Relaxed crystal structures

Mg4Fe3O7 (R-3m), relaxed in r2SCAN+rVV10:
{"group": "R-3m", "cell": {"a": 2.977, "c": 51.402}, "sites": [["Fe", "3a", 0, 0, 0], ["Fe", "6c", 0, 0, 0.2857], ["Mg", "6c", 0, 0, 0.1431], ["Mg", "6c", 0, 0, 0.4294], ["O", "6c", 0, 0, 0.0732], ["O", "6c", 0, 0, 0.2137], ["O", "6c", 0, 0, 0.3573], ["O", "3b", 0, 0, 0.5]]}

LiFeTiO4 (Imma), relaxed in r2SCAN+rVV10:
{"group": "Imma", "cell": {"a": 5.898, "b": 5.904, "c": 8.36}, "sites": [["Fe", "4a", 0, 0, 0], ["Ti", "4d", 0.25, 0.25, 0.75], ["Li", "4e", 0, 0.25, 0.3802], ["O", "8h", 0, -0.0277, 0.2442], ["O", "8i", 0.2282, 0.25, -0.0174]]}

Mg4Fe3O7 (R3), relaxed in r2SCAN+rVV10:
{"group": "R3", "cell": {"a": 7.792, "c": 7.503}, "sites": [["Mg", "3a", 0, 0, 0], ["Fe", "9b", 0.4599, 0.1639, -0.0092], ["Mg", "9b", 0.5755, 0.8524, -0.0146], ["O", "3a", 0, 0, 0.4601], ["O", "9b", 0.4252, 0.1456, 0.4905], ["O", "9b", 0.5752, 0.8588, 0.4996]]}

CuFeGeO4 (Imma), relaxed in r2SCAN+rVV10:
{"group": "Imma", "cell": {"a": 5.832, "b": 5.733, "c": 8.68}, "sites": [["Fe", "4a", 0, 0, 0], ["Cu", "4d", 0.25, 0.25, 0.75], ["Ge", "4e", 0, 0.25, 0.362], ["O", "8h", 0, -0.0059, 0.2433], ["O", "8i", 0.2525, 0.25, 0.021]]}

CuFeSiO4 (I-4), relaxed in r2SCAN+rVV10:
{"group": "I-4", "cell": {"a": 4.648, "c": 7.947}, "sites": [["Fe", "2a", 0, 0, 0], ["Cu", "2b", 0, 0, 0.5], ["Si", "2c", 0, 0.5, 0.25], ["O", "8g", 0.188, 0.2853, 0.1304]]}

CuFeSiO4 (Fdd2), relaxed in r2SCAN+rVV10:
{"group": "Fdd2", "cell": {"a": 5.851, "b": 10.821, "c": 8.987}, "sites": [["Si", "8a", 0, 0, 0], ["Fe", "8a", 0, 0, 0.3243], ["Cu", "8a", 0, 0, 0.6599], ["O", "16b", 0.1185, -0.0915, 0.1234], ["O", "16b", 0.1845, 0.0741, -0.1025]]}

LiFeSiO4 (I-4), relaxed in r2SCAN+rVV10:
{"group": "I-4", "cell": {"a": 4.653, "c": 7.725}, "sites": [["Fe", "2a", 0, 0, 0], ["Li", "2b", 0, 0, 0.5], ["Si", "2c", 0, 0.5, 0.25], ["O", "8g", 0.1896, 0.2875, 0.1271]]}

CuFeSiO4 (I-4), relaxed in r2SCAN+rVV10:
{"group": "I-4", "cell": {"a": 4.418, "c": 8.635}, "sites": [["Fe", "2a", 0, 0, 0], ["Cu", "2d", 0, 0.5, 0.75], ["Si", "2c", 0, 0.5, 0.25], ["O", "8g", 0.1917, 0.2675, 0.1406]]}

AgFeSiO4 (I-4), relaxed in r2SCAN+rVV10:
{"group": "I-4", "cell": {"a": 4.889, "c": 8.063}, "sites": [["Fe", "2a", 0, 0, 0], ["Ag", "2d", 0, 0.5, 0.75], ["Si", "2c", 0, 0.5, 0.25], ["O", "8g", 0.1511, 0.2723, 0.1341]]}

CuFeSiO4 (I-4), relaxed in r2SCAN+U:
{"group": "I-4", "cell": {"a": 4.446, "c": 8.705}, "sites": [["Fe", "2a", 0, 0, 0], ["Cu", "2d", 0, 0.5, 0.75], ["Si", "2c", 0, 0.5, 0.25], ["O", "8g", 0.1878, 0.2662, 0.1416]]}
